Relaxed surfaces of Ta5Ag (C2/m)

Miller indices refer to the conventional cell with roughly a = 4.7 Å, b = 3.3 Å, c = 56.0 Å, beta = 91.3°. A slab's termination, or an adsorbate's site, needn't be the most stable one. Unless it was free, the lattice is the bulk crystal's, which may come from another functional.

A (001) slab (4 Ag and 20 Ta atoms), relaxed in RPBE:
24
Lattice="2.8898 0 0 -0.9496 2.7293 0 0 0 69.2185" pbc="T T F"
Ag -0.696 2.549 7.501
Ag 0.903 1.412 9.859
Ta 2.761 0.092 12.247
Ta 0.839 1.458 14.554
Ta 2.764 0.09 16.915
Ta 0.843 1.455 19.276
Ta 2.767 0.087 21.634
Ta 0.845 1.454 23.995
Ta 2.768 0.086 26.353
Ta 0.847 1.452 28.712
Ta 2.768 0.087 31.07
Ta 0.843 1.455 33.43
Ta 2.768 0.087 35.789
Ta 0.843 1.455 38.149
Ta 2.764 0.089 40.507
Ta 0.843 1.455 42.866
Ta 2.766 0.088 45.223
Ta 0.844 1.454 47.584
Ta 2.767 0.087 49.942
Ta 0.847 1.452 52.304
Ta 2.772 0.084 54.665
Ta 0.85 1.45 56.971
Ag 2.708 0.129 59.359
Ag 0.467 1.722 61.718

A (001) slab with O added as an adsorbate (24 Ag, 1 O and 120 Ta atoms), relaxed in RPBE with the first 72 atoms held:
145
Lattice="3.8803 5.4586 0 -6.7292 2.7293 0 0 0 69.2185" pbc="T T F"
Ag -3.586 2.549 6.251
Ag -0.696 2.549 6.251
Ag -4.535 5.278 6.251
Ag -1.645 5.278 6.251
Ag 1.244 5.278 6.251
Ag -2.595 8.007 6.251
Ag -1.987 1.412 8.609
Ag 0.903 1.412 8.609
Ag -2.936 4.142 8.609
Ag -0.047 4.142 8.609
Ag 2.843 4.142 8.609
Ag -0.996 6.871 8.609
Ta -0.129 0.092 10.997
Ta -3.968 2.821 10.997
Ta -1.078 2.821 10.997
Ta 1.811 2.821 10.997
Ta -2.028 5.55 10.997
Ta 0.862 5.55 10.997
Ta -2.051 1.458 13.304
Ta 0.839 1.458 13.304
Ta -3 4.187 13.304
Ta -0.111 4.187 13.304
Ta 2.779 4.187 13.304
Ta -1.06 6.916 13.304
Ta -0.126 0.09 15.665
Ta -3.965 2.819 15.665
Ta -1.076 2.819 15.665
Ta 1.814 2.819 15.665
Ta -2.025 5.548 15.665
Ta 0.864 5.548 15.665
Ta -2.046 1.455 18.026
Ta 0.843 1.455 18.026
Ta -2.996 4.184 18.026
Ta -0.106 4.184 18.026
Ta 2.784 4.184 18.026
Ta -1.056 6.913 18.026
Ta -0.123 0.087 20.384
Ta -3.962 2.817 20.384
Ta -1.072 2.817 20.384
Ta 1.817 2.817 20.384
Ta -2.022 5.546 20.384
Ta 0.868 5.546 20.384
Ta -2.045 1.454 22.745
Ta 0.845 1.454 22.745
Ta -2.994 4.183 22.745
Ta -0.105 4.183 22.745
Ta 2.785 4.183 22.745
Ta -1.054 6.912 22.745
Ta -0.122 0.086 25.103
Ta -3.961 2.816 25.103
Ta -1.071 2.816 25.103
Ta 1.819 2.816 25.103
Ta -2.021 5.545 25.103
Ta 0.869 5.545 25.103
Ta -2.043 1.452 27.462
Ta 0.847 1.452 27.462
Ta -2.993 4.182 27.462
Ta -0.103 4.182 27.462
Ta 2.787 4.182 27.462
Ta -1.053 6.911 27.462
Ta -0.122 0.087 29.82
Ta -3.961 2.816 29.82
Ta -1.072 2.816 29.82
Ta 1.818 2.816 29.82
Ta -2.021 5.545 29.82
Ta 0.869 5.545 29.82
Ta -2.046 1.455 32.18
Ta 0.843 1.455 32.18
Ta -2.996 4.184 32.18
Ta -0.106 4.184 32.18
Ta 2.783 4.184 32.18
Ta -1.056 6.913 32.18
Ta -0.126 0.09 34.537
Ta -3.965 2.819 34.538
Ta -1.075 2.819 34.537
Ta 1.815 2.819 34.537
Ta -2.025 5.548 34.538
Ta 0.865 5.548 34.538
Ta -2.043 1.453 36.898
Ta 0.847 1.453 36.898
Ta -2.993 4.182 36.898
Ta -0.103 4.182 36.898
Ta 2.787 4.182 36.898
Ta -1.053 6.912 36.898
Ta -0.122 0.088 39.258
Ta -3.961 2.817 39.258
Ta -1.072 2.817 39.258
Ta 1.818 2.817 39.258
Ta -2.021 5.546 39.257
Ta 0.869 5.546 39.258
Ta -2.041 1.452 41.614
Ta 0.849 1.452 41.614
Ta -2.99 4.182 41.613
Ta -0.1 4.182 41.614
Ta 2.789 4.181 41.614
Ta -1.05 6.91 41.614
Ta -0.12 0.087 43.977
Ta -3.959 2.817 43.977
Ta -1.07 2.816 43.977
Ta 1.82 2.816 43.977
Ta -2.019 5.545 43.977
Ta 0.871 5.546 43.977
Ta -2.038 1.452 46.337
Ta 0.851 1.452 46.337
Ta -2.988 4.181 46.336
Ta -0.099 4.181 46.337
Ta 2.791 4.181 46.336
Ta -1.048 6.911 46.337
Ta -0.12 0.087 48.694
Ta -3.958 2.817 48.696
Ta -1.068 2.817 48.695
Ta 1.821 2.817 48.695
Ta -2.018 5.546 48.694
Ta 0.872 5.545 48.696
Ta -2.039 1.45 51.059
Ta 0.851 1.453 51.061
Ta -2.988 4.18 51.057
Ta -0.097 4.183 51.065
Ta 2.791 4.182 51.06
Ta -1.048 6.911 51.06
Ta -0.12 0.092 53.421
Ta -3.963 2.817 53.418
Ta -1.066 2.817 53.422
Ta 1.818 2.816 53.41
Ta 0.874 5.541 53.416
Ta -2.02 5.552 53.411
Ta -2.042 1.435 55.709
Ta 0.857 1.476 55.736
Ta -2.985 4.176 55.696
Ta -0.101 4.199 55.748
Ta 2.781 4.16 55.713
Ta -1.054 6.92 55.728
Ag -0.144 0.062 58.071
Ag -1.123 2.739 58.104
Ag -4.019 2.956 58.117
Ag -2.067 5.51 58.068
Ag 1.732 2.95 58.184
Ag 0.813 5.698 58.159
Ag -0.433 4.261 60.39
Ag 2.382 4.743 60.467
Ag -3.291 4.821 60.546
Ag -1.485 6.906 60.469
Ag 0.459 1.564 60.567
Ag -2.436 1.986 60.622
O -4.39 3.156 61.36

A (001) slab (24 Ag and 120 Ta atoms), relaxed in RPBE with the first 72 atoms held:
144
Lattice="3.8803 5.4586 0 -6.7292 2.7293 0 0 0 69.2185" pbc="T T F"
Ag -3.586 2.549 6.251
Ag -0.696 2.549 6.251
Ag -4.535 5.278 6.251
Ag -1.645 5.278 6.251
Ag 1.244 5.278 6.251
Ag -2.595 8.007 6.251
Ag -1.987 1.412 8.609
Ag 0.903 1.412 8.609
Ag -2.936 4.142 8.609
Ag -0.047 4.142 8.609
Ag 2.843 4.142 8.609
Ag -0.996 6.871 8.609
Ta -0.129 0.092 10.997
Ta -3.968 2.821 10.997
Ta -1.078 2.821 10.997
Ta 1.811 2.821 10.997
Ta -2.028 5.55 10.997
Ta 0.862 5.55 10.997
Ta -2.051 1.458 13.304
Ta 0.839 1.458 13.304
Ta -3 4.187 13.304
Ta -0.111 4.187 13.304
Ta 2.779 4.187 13.304
Ta -1.06 6.916 13.304
Ta -0.126 0.09 15.665
Ta -3.965 2.819 15.665
Ta -1.076 2.819 15.665
Ta 1.814 2.819 15.665
Ta -2.025 5.548 15.665
Ta 0.864 5.548 15.665
Ta -2.046 1.455 18.026
Ta 0.843 1.455 18.026
Ta -2.996 4.184 18.026
Ta -0.106 4.184 18.026
Ta 2.784 4.184 18.026
Ta -1.056 6.913 18.026
Ta -0.123 0.087 20.384
Ta -3.962 2.817 20.384
Ta -1.072 2.817 20.384
Ta 1.817 2.817 20.384
Ta -2.022 5.546 20.384
Ta 0.868 5.546 20.384
Ta -2.045 1.454 22.745
Ta 0.845 1.454 22.745
Ta -2.994 4.183 22.745
Ta -0.105 4.183 22.745
Ta 2.785 4.183 22.745
Ta -1.054 6.912 22.745
Ta -0.122 0.086 25.103
Ta -3.961 2.816 25.103
Ta -1.071 2.816 25.103
Ta 1.819 2.816 25.103
Ta -2.021 5.545 25.103
Ta 0.869 5.545 25.103
Ta -2.043 1.452 27.462
Ta 0.847 1.452 27.462
Ta -2.993 4.182 27.462
Ta -0.103 4.182 27.462
Ta 2.787 4.182 27.462
Ta -1.053 6.911 27.462
Ta -0.122 0.087 29.82
Ta -3.961 2.816 29.82
Ta -1.072 2.816 29.82
Ta 1.818 2.816 29.82
Ta -2.021 5.545 29.82
Ta 0.869 5.545 29.82
Ta -2.046 1.455 32.18
Ta 0.843 1.455 32.18
Ta -2.996 4.184 32.18
Ta -0.106 4.184 32.18
Ta 2.783 4.184 32.18
Ta -1.056 6.913 32.18
Ta -0.123 0.09 34.537
Ta -3.962 2.82 34.537
Ta -1.072 2.82 34.537
Ta 1.818 2.82 34.537
Ta -2.022 5.549 34.537
Ta 0.868 5.549 34.537
Ta -2.037 1.455 36.896
Ta 0.853 1.455 36.896
Ta -2.987 4.184 36.896
Ta -0.097 4.184 36.896
Ta 2.793 4.184 36.896
Ta -1.046 6.913 36.896
Ta -0.112 0.09 39.256
Ta -3.951 2.819 39.256
Ta -1.062 2.819 39.256
Ta 1.828 2.819 39.256
Ta -2.011 5.549 39.256
Ta 0.878 5.549 39.256
Ta -2.027 1.455 41.612
Ta 0.863 1.455 41.612
Ta -2.977 4.184 41.612
Ta -0.087 4.184 41.612
Ta 2.803 4.184 41.612
Ta -1.036 6.913 41.612
Ta -0.103 0.09 43.974
Ta -3.942 2.819 43.974
Ta -1.052 2.819 43.974
Ta 1.837 2.819 43.974
Ta -2.002 5.549 43.974
Ta 0.888 5.548 43.974
Ta -2.019 1.455 46.333
Ta 0.871 1.455 46.333
Ta -2.968 4.184 46.333
Ta -0.078 4.184 46.333
Ta 2.811 4.184 46.333
Ta -1.028 6.913 46.333
Ta -0.095 0.09 48.691
Ta -3.935 2.819 48.691
Ta -1.045 2.819 48.691
Ta 1.845 2.819 48.691
Ta -1.995 5.548 48.691
Ta 0.895 5.548 48.691
Ta -2.012 1.454 51.054
Ta 0.877 1.454 51.054
Ta -2.962 4.184 51.055
Ta -0.072 4.184 51.054
Ta 2.817 4.184 51.055
Ta -1.022 6.913 51.054
Ta -0.092 0.09 53.414
Ta -3.931 2.82 53.415
Ta -1.042 2.819 53.414
Ta 1.848 2.82 53.415
Ta -1.991 5.549 53.414
Ta 0.899 5.549 53.415
Ta -2.011 1.458 55.721
Ta 0.877 1.454 55.718
Ta -2.961 4.187 55.721
Ta -0.072 4.183 55.718
Ta 2.818 4.187 55.721
Ta -1.022 6.912 55.718
Ag -0.151 0.141 58.113
Ag -3.988 2.854 58.102
Ag -1.101 2.87 58.113
Ag 1.791 2.853 58.102
Ag -2.051 5.599 58.113
Ag 0.842 5.583 58.102
Ag -2.387 1.703 60.455
Ag 0.502 1.744 60.461
Ag -3.336 4.432 60.455
Ag 2.443 4.432 60.455
Ag -0.448 4.473 60.461
Ag -1.397 7.202 60.461
